Relaxed point defects in Ba2Sr5Ca5 (C2/m)

Each is one defect in a periodic cell, named by the atoms that it adds and removes. Nearby atoms may have rearranged, and its site needn't be the most stable one. Unless it was free, the lattice is the bulk crystal's, which may come from another functional.

One Ca vacancy (Ba8Ca19Sr20), relaxed in r2SCAN:
47
Lattice="0 -11.7797 0 -5.938 -11.7797 11.9625 -11.8645 -23.5594 -11.9707" pbc="T T T"
Ca -11.894 -32.394 -9.331
Ca -12.02 -26.504 -9.023
Ba -12.19 -35.073 -6.039
Ba -12.19 -29.716 -6.039
Ba -9.051 -26.504 -5.965
Ba -8.845 -20.615 -5.951
Ca -5.932 -17.64 -5.985
Ca -5.932 -11.81 -5.985
Sr -5.995 -14.725 -3.007
Ca -8.955 -29.448 -2.907
Sr -11.945 -26.504 -2.883
Ca -8.955 -23.561 -2.907
Sr -5.981 -20.615 -2.921
Sr -2.913 -11.783 -2.922
Sr -2.913 -5.886 -2.922
Sr -14.829 -41.214 -2.717
Sr -14.829 -35.354 -2.717
Sr -11.863 -32.394 -2.693
Ca -5.946 -17.629 -0.085
Ca -3.007 -14.725 -0.141
Ca -5.946 -11.82 -0.085
Ca -3 -8.835 -0.113
Sr -8.901 -26.504 -0.004
Sr -8.901 -20.615 -0.004
Sr 0 -5.785 0
Sr 0 -0.105 0
Ca -14.796 -38.284 0.133
Ca -14.803 -32.394 0.105
Ca -11.856 -29.409 0.077
Ca -11.856 -23.6 0.077
Sr -5.939 -20.615 2.685
Sr -2.974 -17.655 2.709
Sr -2.974 -11.795 2.709
Sr -14.889 -41.225 2.913
Sr -14.889 -35.343 2.913
Sr -11.821 -32.394 2.913
Ca -8.847 -23.561 2.899
Ca -8.847 -17.668 2.899
Sr -5.858 -14.725 2.875
Sr -11.807 -26.504 2.998
Ba -8.958 -20.615 5.943
Ba -8.752 -26.504 5.957
Ba -5.613 -17.936 6.031
Ca -2.969 -14.725 5.981
Ba -5.613 -11.513 6.031
Ca -5.782 -14.725 9.015
Ca -5.909 -20.615 9.323

One Ba vacancy (Ba7Ca20Sr20), relaxed in r2SCAN:
47
Lattice="0 -11.7797 0 -5.938 -11.7797 11.9625 -11.8645 -23.5594 -11.9707" pbc="T T T"
Ca -11.89 -32.363 -9.24
Ca -11.89 -26.535 -9.24
Ca -14.595 -38.186 -6.01
Ca -14.595 -32.492 -6.01
Ba -11.817 -29.449 -6.013
Ca -5.971 -23.559 -5.997
Ca -6.205 -17.67 -5.952
Ba -9.191 -26.17 -5.942
Ba -9.191 -20.949 -5.942
Sr -14.747 -35.339 -2.952
Sr -14.727 -29.449 -2.948
Ca -8.95 -29.449 -2.859
Sr -6.076 -20.608 -2.933
Sr -3.027 -17.67 -2.914
Sr -6.076 -14.732 -2.933
Sr -3.042 -11.78 -2.926
Sr -11.836 -32.44 -2.757
Sr -11.836 -26.458 -2.757
Ca -8.831 -23.559 -2.635
Ca -2.965 -14.718 -0.08
Ca -2.965 -8.841 -0.08
Ca -14.833 -38.296 -0.024
Ca -14.833 -32.383 -0.024
Ca -5.911 -17.67 0.034
Ca -11.89 -29.449 0.06
Sr -8.889 -26.535 0.121
Ca -11.866 -23.559 0.085
Sr -8.889 -20.584 0.121
Ca -5.866 -11.78 0.074
Sr -14.929 -35.339 2.729
Sr -14.916 -41.229 2.881
Ca -8.943 -29.449 2.929
Ca -8.938 -23.559 2.907
Sr -5.8 -20.629 2.895
Sr -5.8 -14.71 2.895
Sr -2.737 -11.78 2.941
Sr -2.828 -5.89 2.869
Sr -11.962 -32.396 2.971
Sr -11.962 -26.502 2.971
Ba -8.974 -26.565 5.938
Ba -8.974 -20.554 5.938
Ba -5.74 -17.67 5.994
Ba -5.903 -11.78 6.003
Ca -5.833 -20.61 9.011
Ca -5.833 -14.73 9.011
Sr -5.947 -23.559 11.79
Sr -5.92 -17.67 11.825

One Sr vacancy (Ba8Ca20Sr19), relaxed in r2SCAN:
47
Lattice="0 -11.7797 0 -5.938 -11.7797 11.9625 -11.8645 -23.5594 -11.9707" pbc="T T T"
Sr -11.708 -23.559 -11.812
Ca -11.918 -32.325 -9.119
Ca -11.918 -26.573 -9.119
Ba -11.884 -35.339 -6.161
Ba -11.854 -29.449 -6.054
Ba -8.841 -26.408 -5.997
Ba -8.841 -20.711 -5.997
Ca -5.984 -17.67 -5.995
Ca -5.83 -11.78 -5.822
Sr -14.86 -35.339 -2.984
Sr -14.838 -41.229 -2.92
Sr -11.891 -32.415 -2.9
Sr -11.891 -26.484 -2.9
Ca -8.888 -23.559 -2.865
Sr -5.972 -20.611 -2.866
Ca -8.891 -17.67 -2.89
Sr -5.972 -14.729 -2.866
Sr -2.972 -17.67 -2.817
Sr -2.907 -11.78 -2.761
Ca -11.913 -35.339 -0.075
Sr -17.744 -41.229 0.005
Ca -14.796 -38.273 0.027
Ca -14.796 -32.406 0.027
Ca -11.906 -29.449 0.001
Sr -8.964 -26.511 0.005
Ca -5.956 -23.559 0.01
Sr -8.964 -20.608 0.005
Ca -5.973 -17.67 0.015
Ca -2.941 -14.724 0.004
Ca -2.941 -8.835 0.004
Sr -5.95 -20.586 2.833
Sr -5.95 -14.753 2.833
Sr -11.91 -32.565 2.906
Sr -14.765 -29.449 2.865
Ca -9.036 -29.449 2.876
Sr -11.91 -26.334 2.906
Ca -8.897 -23.559 2.852
Sr -2.995 -11.78 2.863
Sr -2.962 -5.89 2.874
Ca -2.955 -14.724 5.935
Ca -2.955 -8.835 5.935
Ba -8.973 -26.515 5.958
Ba -8.973 -20.604 5.958
Ba -5.903 -17.67 6.028
Ba -5.915 -11.78 5.995
Ca -5.868 -20.629 9.146
Ca -5.868 -14.71 9.146
